Relaxed structures from a DFT study of a free-standing (-111) film of 2 cation layers cut from monoclinic (P21/c) HfO2; in-plane lattice relaxed, with areas as cut, bare

They can include metastable forms, forms that only their symmetry keeps from distorting, and reference structures, such as a clean host or a free molecule. Many lattices were held, and may come from another functional. Learned potentials proposed many of the starting structures, and made any amorphous part.

A film (8 Hf and 16 O atoms), relaxed in r2SCAN+rVV10 with the lattice free:
24
Lattice="6.4997 0.0307 0 3.1581 6.3479 0 0 0 19.7" pbc="T T F"
O 8.28 4.1 6.977
O 5.333 3.421 7.353
O 0.313 0.174 7.475
O 3.794 0.029 7.811
Hf 3.479 4.398 7.882
Hf 5.209 1.517 8.217
O 3.329 2.418 8.422
Hf 6.93 4.337 8.387
Hf 2.008 0.886 8.469
O 7.048 2.282 8.981
O 5.055 5.258 9.172
O 8.718 4.875 9.461
O 5.034 1.417 10.239
O 2.198 1.003 10.528
O 6.704 4.01 10.719
Hf 5.244 5.375 11.231
Hf 6.822 1.955 11.313
O 3.923 3.844 11.28
Hf 8.543 4.776 11.483
Hf 3.773 1.864 11.817
O 3.458 6.233 11.888
O 6.939 6.087 12.225
O 1.919 2.84 12.347
O 5.472 2.191 12.723
